Relaxed structures from a DFT study of the reaction WF5* → WF4* + F* (further dissociation; following WF6 → WF5* + F*; the grafted W is bonded to three Ir of the surface) on bare Ir(111)

They can include metastable forms and reference structures, such as a clean host or a free molecule. Learned potentials proposed many of the starting structures, and made any amorphous part.

A slab (F6Ir64W), relaxed in r2SCAN+rVV10 with the first 32 atoms held:
71
Lattice="10.8437 0 0 -5.4218 9.3909 0 0 0 25" pbc="T T F"
Ir 0 1.565 6
Ir 2.711 1.565 6
Ir 5.422 1.565 6
Ir 8.133 1.565 6
Ir -1.355 3.913 6
Ir 1.355 3.913 6
Ir 4.066 3.913 6
Ir 6.777 3.913 6
Ir -2.711 6.261 6
Ir 0 6.261 6
Ir 2.711 6.261 6
Ir 5.422 6.261 6
Ir -4.066 8.608 6
Ir -1.355 8.608 6
Ir 1.355 8.608 6
Ir 4.066 8.608 6
Ir 1.355 0.783 8.213
Ir 4.066 0.783 8.213
Ir 6.777 0.783 8.213
Ir 9.488 0.783 8.213
Ir 0 3.13 8.213
Ir 2.711 3.13 8.213
Ir 5.422 3.13 8.213
Ir 8.133 3.13 8.213
Ir -1.356 5.478 8.213
Ir 1.355 5.478 8.213
Ir 4.066 5.478 8.213
Ir 6.777 5.478 8.213
Ir -2.711 7.826 8.213
Ir 0 7.826 8.213
Ir 2.711 7.826 8.213
Ir 5.422 7.826 8.213
Ir 0.001 0.004 10.383
Ir 2.714 0.012 10.422
Ir 4.047 2.34 10.419
Ir 6.772 2.348 10.383
Ir -1.351 2.358 10.391
Ir 1.364 2.358 10.447
Ir -2.711 4.702 10.378
Ir -0.002 4.702 10.392
Ir 2.695 4.696 10.409
Ir 5.416 4.694 10.381
Ir -4.057 7.049 10.384
Ir -1.349 7.04 10.387
Ir 1.343 7.038 10.384
Ir 4.054 7.043 10.384
Ir -0.004 9.385 10.391
Ir 2.703 9.384 10.389
Ir -0.033 1.545 12.559
Ir 2.72 1.555 12.622
Ir 5.446 1.564 12.561
Ir 8.13 1.562 12.565
Ir -1.387 3.897 12.556
Ir 1.354 3.928 12.596
Ir 4.096 3.933 12.556
Ir 6.773 3.913 12.559
Ir -2.716 6.261 12.56
Ir 2.737 6.282 12.556
Ir 5.43 6.261 12.562
Ir -4.085 8.589 12.56
Ir -1.335 8.589 12.566
Ir 1.355 8.614 12.566
Ir 4.07 8.609 12.563
Ir 0 6.254 12.815
F 2.69 1.574 14.557
F 1.186 4.252 14.712
W 0.13 5.917 15.203
F -1.39 4.831 15.319
F 1.722 6.856 15.434
F -0.835 7.346 15.812
F 0.572 5.146 16.86

A slab (F6Ir64W), relaxed in r2SCAN+rVV10 with the first 32 atoms held:
71
Lattice="10.8437 0 0 -5.4218 9.3909 0 0 0 25" pbc="T T F"
Ir 0 1.565 6
Ir 2.711 1.565 6
Ir 5.422 1.565 6
Ir 8.133 1.565 6
Ir -1.355 3.913 6
Ir 1.355 3.913 6
Ir 4.066 3.913 6
Ir 6.777 3.913 6
Ir -2.711 6.261 6
Ir 0 6.261 6
Ir 2.711 6.261 6
Ir 5.422 6.261 6
Ir -4.066 8.608 6
Ir -1.355 8.608 6
Ir 1.355 8.608 6
Ir 4.066 8.608 6
Ir 1.355 0.783 8.213
Ir 4.066 0.783 8.213
Ir 6.777 0.783 8.213
Ir 9.488 0.783 8.213
Ir 0 3.13 8.213
Ir 2.711 3.13 8.213
Ir 5.422 3.13 8.213
Ir 8.133 3.13 8.213
Ir -1.356 5.478 8.213
Ir 1.355 5.478 8.213
Ir 4.066 5.478 8.213
Ir 6.777 5.478 8.213
Ir -2.711 7.826 8.213
Ir 0 7.826 8.213
Ir 2.711 7.826 8.213
Ir 5.422 7.826 8.213
Ir -0.002 0.006 10.38
Ir 2.715 0.011 10.42
Ir 4.048 2.339 10.417
Ir 6.773 2.349 10.384
Ir -1.353 2.37 10.412
Ir 1.363 2.357 10.443
Ir -2.707 4.701 10.392
Ir 0 4.704 10.401
Ir 2.699 4.697 10.4
Ir 5.417 4.694 10.377
Ir -4.059 7.05 10.379
Ir -1.35 7.04 10.381
Ir 1.342 7.038 10.384
Ir 4.054 7.046 10.381
Ir -0.004 9.384 10.391
Ir 2.702 9.385 10.387
Ir -0.027 1.535 12.557
Ir 2.72 1.553 12.62
Ir 5.444 1.561 12.561
Ir 8.124 1.553 12.564
Ir -1.386 3.895 12.585
Ir 1.377 3.917 12.587
Ir 4.096 3.933 12.554
Ir 6.763 3.91 12.556
Ir -2.729 6.276 12.552
Ir 2.733 6.282 12.555
Ir 5.426 6.261 12.561
Ir -4.087 8.588 12.558
Ir -1.334 8.59 12.566
Ir 1.351 8.607 12.57
Ir 4.069 8.606 12.563
Ir -0.001 6.261 12.827
F 2.691 1.573 14.558
F 1.292 4.248 14.757
F -1.308 4.26 14.794
W -0.004 5.704 15.15
F -1.349 6.798 15.738
F 1.357 6.792 15.723
F 0.027 4.804 16.81

A slab (F6Ir64W), relaxed in r2SCAN+rVV10 with the first 32 atoms held:
71
Lattice="10.8437 0 0 -5.4218 9.3909 0 0 0 25" pbc="T T F"
Ir 0 1.565 6
Ir 2.711 1.565 6
Ir 5.422 1.565 6
Ir 8.133 1.565 6
Ir -1.356 3.913 6
Ir 1.356 3.913 6
Ir 4.066 3.913 6
Ir 6.777 3.913 6
Ir -2.711 6.261 6
Ir 0 6.261 6
Ir 2.711 6.261 6
Ir 5.422 6.261 6
Ir -4.066 8.608 6
Ir -1.356 8.608 6
Ir 1.356 8.608 6
Ir 4.066 8.608 6
Ir 1.356 0.783 8.214
Ir 4.066 0.783 8.214
Ir 6.777 0.783 8.214
Ir 9.488 0.783 8.214
Ir 0 3.13 8.214
Ir 2.711 3.13 8.214
Ir 5.422 3.13 8.214
Ir 8.133 3.13 8.214
Ir -1.356 5.478 8.214
Ir 1.356 5.478 8.214
Ir 4.066 5.478 8.214
Ir 6.777 5.478 8.214
Ir -2.711 7.826 8.214
Ir 0 7.826 8.214
Ir 2.711 7.826 8.214
Ir 5.422 7.826 8.214
Ir -0.006 0.021 10.408
Ir 2.709 0.006 10.383
Ir 5.417 0.004 10.382
Ir 8.133 0.009 10.388
Ir -1.36 2.363 10.394
Ir 1.343 2.36 10.426
Ir 4.063 2.368 10.415
Ir 6.776 2.355 10.385
Ir -2.709 4.693 10.381
Ir -0.009 4.693 10.391
Ir 2.709 4.686 10.437
Ir 5.413 4.688 10.418
Ir -1.361 7.039 10.379
Ir 1.348 7.036 10.385
Ir 4.066 7.042 10.379
Ir 6.778 7.033 10.382
Ir -0.005 1.525 12.59
Ir 2.72 1.527 12.557
Ir 5.431 1.545 12.56
Ir 8.106 1.553 12.56
Ir 1.359 3.93 12.588
Ir 4.082 3.912 12.617
Ir 6.806 3.905 12.565
Ir -2.705 6.256 12.566
Ir -0.009 6.292 12.556
Ir 2.711 6.296 12.554
Ir 5.432 6.282 12.559
Ir -4.056 8.592 12.562
Ir -1.356 8.607 12.561
Ir 1.354 8.608 12.564
Ir 4.061 8.593 12.56
Ir -1.355 3.914 12.83
F 4.043 3.925 14.555
F 1.027 4.024 14.746
F -0.265 1.771 14.815
W -0.881 3.613 15.152
F 8.359 2.95 15.735
F -1.193 5.328 15.722
F -0.055 3.264 16.813

A slab (F6Ir64W), relaxed in r2SCAN+rVV10 with the first 32 atoms held:
71
Lattice="10.8437 0 0 -5.4218 9.3909 0 0 0 25" pbc="T T F"
Ir 0 1.565 6
Ir 2.711 1.565 6
Ir 5.422 1.565 6
Ir 8.133 1.565 6
Ir -1.355 3.913 6
Ir 1.355 3.913 6
Ir 4.066 3.913 6
Ir 6.777 3.913 6
Ir -2.711 6.261 6
Ir 0 6.261 6
Ir 2.711 6.261 6
Ir 5.422 6.261 6
Ir -4.066 8.608 6
Ir -1.355 8.608 6
Ir 1.355 8.608 6
Ir 4.066 8.608 6
Ir 1.355 0.783 8.213
Ir 4.066 0.783 8.213
Ir 6.777 0.783 8.213
Ir 9.488 0.783 8.213
Ir 0 3.13 8.213
Ir 2.711 3.13 8.213
Ir 5.422 3.13 8.213
Ir 8.133 3.13 8.213
Ir -1.356 5.478 8.213
Ir 1.355 5.478 8.213
Ir 4.066 5.478 8.213
Ir 6.777 5.478 8.213
Ir -2.711 7.826 8.213
Ir 0 7.826 8.213
Ir 2.711 7.826 8.213
Ir 5.422 7.826 8.213
Ir -0.002 0.005 10.378
Ir 6.774 2.348 10.388
Ir -1.355 2.37 10.416
Ir 1.35 2.371 10.417
Ir 4.062 2.365 10.416
Ir -2.711 4.702 10.391
Ir 0 4.707 10.397
Ir 2.716 4.693 10.427
Ir 5.405 4.69 10.41
Ir -4.063 7.045 10.379
Ir -1.347 7.037 10.382
Ir 1.343 7.036 10.38
Ir 4.053 7.046 10.383
Ir -2.705 9.389 10.387
Ir -0.005 9.386 10.386
Ir 2.702 9.386 10.386
Ir -0.005 1.537 12.562
Ir 2.703 1.529 12.558
Ir 5.436 1.547 12.561
Ir 8.125 1.55 12.565
Ir -1.384 3.896 12.588
Ir 1.363 3.889 12.586
Ir 4.084 3.911 12.617
Ir 6.781 3.902 12.552
Ir -2.73 6.276 12.551
Ir 2.722 6.301 12.551
Ir 5.431 6.286 12.555
Ir -4.069 8.605 12.562
Ir -1.349 8.604 12.568
Ir 1.347 8.609 12.569
Ir 4.071 8.61 12.562
Ir -0.001 6.263 12.823
F 4.068 3.933 14.555
F 1.274 4.24 14.748
F -1.323 4.289 14.794
W 0.007 5.714 15.148
F -1.323 6.825 15.745
F 1.376 6.791 15.719
F 0.032 4.804 16.803

A slab (F6Ir64W), relaxed in r2SCAN+rVV10 with the first 32 atoms held:
71
Lattice="10.8437 0 0 -5.4218 9.3909 0 0 0 25" pbc="T T F"
Ir 0 1.565 6
Ir 2.711 1.565 6
Ir 5.422 1.565 6
Ir 8.133 1.565 6
Ir -1.355 3.913 6
Ir 1.355 3.913 6
Ir 4.066 3.913 6
Ir 6.777 3.913 6
Ir -2.711 6.261 6
Ir 0 6.261 6
Ir 2.711 6.261 6
Ir 5.422 6.261 6
Ir -4.066 8.608 6
Ir -1.355 8.608 6
Ir 1.355 8.608 6
Ir 4.066 8.608 6
Ir 1.355 0.783 8.213
Ir 4.066 0.783 8.213
Ir 6.777 0.783 8.213
Ir 9.488 0.783 8.213
Ir 0 3.13 8.213
Ir 2.711 3.13 8.213
Ir 5.422 3.13 8.213
Ir 8.133 3.13 8.213
Ir -1.356 5.478 8.213
Ir 1.355 5.478 8.213
Ir 4.066 5.478 8.213
Ir 6.777 5.478 8.213
Ir -2.711 7.826 8.213
Ir 0 7.826 8.213
Ir 2.711 7.826 8.213
Ir 5.422 7.826 8.213
Ir -0.003 0.003 10.378
Ir 2.713 -0.001 10.385
Ir 6.774 2.348 10.384
Ir -1.354 2.359 10.388
Ir 1.349 2.369 10.412
Ir 4.062 2.367 10.414
Ir -2.706 4.703 10.379
Ir 0.012 4.707 10.425
Ir 5.402 4.69 10.411
Ir -4.062 7.039 10.383
Ir -1.343 7.033 10.388
Ir 1.34 7.033 10.394
Ir 4.05 7.037 10.39
Ir -0.006 9.385 10.382
Ir 2.702 9.383 10.388
Ir 2.7 4.683 10.452
Ir -0.018 1.535 12.555
Ir 2.711 1.519 12.552
Ir 5.44 1.552 12.557
Ir 8.132 1.563 12.563
Ir -1.385 3.901 12.562
Ir 1.344 3.89 12.609
Ir 4.092 3.911 12.616
Ir 6.798 3.903 12.556
Ir -2.728 6.254 12.56
Ir 2.728 6.3 12.566
Ir 5.434 6.287 12.555
Ir -4.068 8.605 12.561
Ir -1.363 8.62 12.557
Ir 1.365 8.628 12.563
Ir 4.073 8.61 12.564
Ir -0.008 6.277 12.852
F 1.335 3.702 14.537
F 4.131 3.917 14.546
W -0.061 6.508 15.162
F 0.475 8.259 15.494
F -1.749 7.171 15.56
F 1.602 6.068 15.8
F -0.705 4.932 15.853

A slab (F6Ir64W), relaxed in r2SCAN+rVV10 with the first 32 atoms held:
71
Lattice="10.8437 0 0 -5.4218 9.3909 0 0 0 25" pbc="T T F"
Ir 0 1.565 6
Ir 2.711 1.565 6
Ir 5.422 1.565 6
Ir 8.133 1.565 6
Ir -1.355 3.913 6
Ir 1.355 3.913 6
Ir 4.066 3.913 6
Ir 6.777 3.913 6
Ir -2.711 6.261 6
Ir 0 6.261 6
Ir 2.711 6.261 6
Ir 5.422 6.261 6
Ir -4.066 8.608 6
Ir -1.355 8.608 6
Ir 1.355 8.608 6
Ir 4.066 8.608 6
Ir 1.355 0.783 8.213
Ir 4.066 0.783 8.213
Ir 6.777 0.783 8.213
Ir 9.488 0.783 8.213
Ir 0 3.13 8.213
Ir 2.711 3.13 8.213
Ir 5.422 3.13 8.213
Ir 8.133 3.13 8.213
Ir -1.356 5.478 8.213
Ir 1.355 5.478 8.213
Ir 4.066 5.478 8.213
Ir 6.777 5.478 8.213
Ir -2.711 7.826 8.213
Ir 0 7.826 8.213
Ir 2.711 7.826 8.213
Ir 5.422 7.826 8.213
Ir 10.84 0 10.377
Ir 6.773 2.347 10.386
Ir -1.353 2.356 10.382
Ir 1.351 2.36 10.385
Ir 4.063 2.364 10.41
Ir -2.71 4.703 10.381
Ir 0 4.714 10.386
Ir 2.711 4.697 10.412
Ir 5.404 4.69 10.412
Ir -4.059 7.041 10.386
Ir -1.341 7.036 10.398
Ir 1.34 7.049 10.424
Ir 4.052 7.042 10.39
Ir -2.701 9.387 10.385
Ir 0.009 9.377 10.414
Ir 2.696 9.379 10.409
Ir -0.001 1.559 12.56
Ir 2.692 1.55 12.557
Ir 5.425 1.576 12.553
Ir 8.148 1.593 12.553
Ir -1.368 3.899 12.557
Ir 1.345 3.893 12.556
Ir 4.067 3.915 12.624
Ir 6.789 3.908 12.558
Ir -2.731 6.26 12.564
Ir 2.731 6.269 12.561
Ir 5.434 6.284 12.557
Ir -4.068 8.614 12.564
Ir -1.383 8.62 12.564
Ir 1.361 8.63 12.613
Ir 4.093 8.61 12.557
Ir -0.011 6.248 12.849
F 4.018 3.94 14.566
F 1.443 8.781 14.554
W -0.097 6.028 15.16
F 0.321 4.251 15.507
F -1.833 5.478 15.536
F 1.582 6.377 15.812
F -0.653 7.642 15.837

A slab (F6Ir64W), relaxed in r2SCAN+rVV10 with the first 32 atoms held:
71
Lattice="10.8437 0 0 -5.4218 9.3909 0 0 0 25" pbc="T T F"
Ir 0 1.565 6
Ir 2.711 1.565 6
Ir 5.422 1.565 6
Ir 8.133 1.565 6
Ir -1.355 3.913 6
Ir 1.355 3.913 6
Ir 4.066 3.913 6
Ir 6.777 3.913 6
Ir -2.711 6.261 6
Ir 0 6.261 6
Ir 2.711 6.261 6
Ir 5.422 6.261 6
Ir -4.066 8.608 6
Ir -1.355 8.608 6
Ir 1.355 8.608 6
Ir 4.066 8.608 6
Ir 1.355 0.783 8.213
Ir 4.066 0.783 8.213
Ir 6.777 0.783 8.213
Ir 9.488 0.783 8.213
Ir 0 3.13 8.213
Ir 2.711 3.13 8.213
Ir 5.422 3.13 8.213
Ir 8.133 3.13 8.213
Ir -1.356 5.478 8.213
Ir 1.355 5.478 8.213
Ir 4.066 5.478 8.213
Ir 6.777 5.478 8.213
Ir -2.711 7.826 8.213
Ir 0 7.826 8.213
Ir 2.711 7.826 8.213
Ir 5.422 7.826 8.213
Ir 2.711 0 10.381
Ir 6.771 2.347 10.391
Ir -1.358 2.357 10.393
Ir 1.352 2.364 10.423
Ir 4.062 2.361 10.418
Ir -2.709 4.701 10.374
Ir 0.009 4.694 10.411
Ir 2.706 4.679 10.449
Ir 5.402 4.69 10.413
Ir -4.063 7.044 10.377
Ir -1.356 7.042 10.397
Ir 1.348 7.043 10.379
Ir 4.06 7.04 10.389
Ir -5.414 9.39 10.387
Ir -0.008 9.387 10.38
Ir 2.698 9.388 10.388
Ir -0.022 1.541 12.561
Ir 2.717 1.521 12.559
Ir 5.431 1.541 12.559
Ir 8.133 1.562 12.565
Ir -1.378 3.89 12.558
Ir 1.335 3.913 12.618
Ir 4.088 3.909 12.616
Ir 6.8 3.918 12.556
Ir -2.721 6.249 12.62
Ir -0.008 6.276 12.606
Ir 2.708 6.299 12.559
Ir 5.432 6.28 12.556
Ir -4.087 8.616 12.561
Ir 1.373 8.622 12.562
Ir 4.066 8.607 12.565
Ir -1.36 8.599 12.664
F 1.29 3.879 14.543
F 4.132 3.912 14.542
W -1.337 7.234 14.838
F -1.419 5.425 15.324
F 0.4 7.107 15.475
F -3.084 7.251 15.473
F -1.267 8.906 15.649

A slab (F6Ir64W), relaxed in r2SCAN+rVV10 with the first 32 atoms held:
71
Lattice="10.8437 0 0 -5.4218 9.3909 0 0 0 25" pbc="T T F"
Ir 0 1.565 6
Ir 2.711 1.565 6
Ir 5.422 1.565 6
Ir 8.133 1.565 6
Ir -1.356 3.913 6
Ir 1.356 3.913 6
Ir 4.066 3.913 6
Ir 6.777 3.913 6
Ir -2.711 6.261 6
Ir 0 6.261 6
Ir 2.711 6.261 6
Ir 5.422 6.261 6
Ir -4.066 8.608 6
Ir -1.356 8.608 6
Ir 1.356 8.608 6
Ir 4.066 8.608 6
Ir 1.356 0.783 8.214
Ir 4.066 0.783 8.214
Ir 6.777 0.783 8.214
Ir 9.488 0.783 8.214
Ir 0 3.13 8.214
Ir 2.711 3.13 8.214
Ir 5.422 3.13 8.214
Ir 8.133 3.13 8.214
Ir -1.356 5.478 8.214
Ir 1.356 5.478 8.214
Ir 4.066 5.478 8.214
Ir 6.777 5.478 8.214
Ir -2.711 7.826 8.214
Ir 0 7.826 8.214
Ir 2.711 7.826 8.214
Ir 5.422 7.826 8.214
Ir 8.13 0 10.382
Ir -1.362 2.358 10.387
Ir 1.356 2.354 10.384
Ir 4.062 2.368 10.413
Ir 6.777 2.359 10.389
Ir -2.716 4.712 10.39
Ir -0.004 4.703 10.386
Ir 2.724 4.706 10.446
Ir 5.411 4.694 10.418
Ir -4.061 7.034 10.391
Ir -1.371 7.036 10.389
Ir 1.36 7.033 10.414
Ir 4.058 7.036 10.418
Ir -2.712 9.386 10.383
Ir -0.009 9.385 10.382
Ir 5.424 9.383 10.385
Ir 5.437 1.546 12.557
Ir -0.001 1.564 12.563
Ir 2.693 1.55 12.557
Ir 8.135 1.56 12.564
Ir -1.347 3.9 12.566
Ir 1.324 3.887 12.558
Ir 4.076 3.895 12.618
Ir 6.793 3.895 12.56
Ir -0.008 6.255 12.558
Ir 2.701 6.283 12.613
Ir 5.441 6.28 12.559
Ir -4.069 8.626 12.565
Ir -1.349 8.627 12.562
Ir 1.348 8.632 12.556
Ir 4.073 8.637 12.559
Ir -2.705 6.265 12.856
F 4.102 3.866 14.547
F 2.684 6.34 14.544
W -2.711 6.247 15.166
F -1.531 4.909 15.658
F 6.808 5.065 15.666
F -1.381 7.419 15.691
F -3.886 7.58 15.679
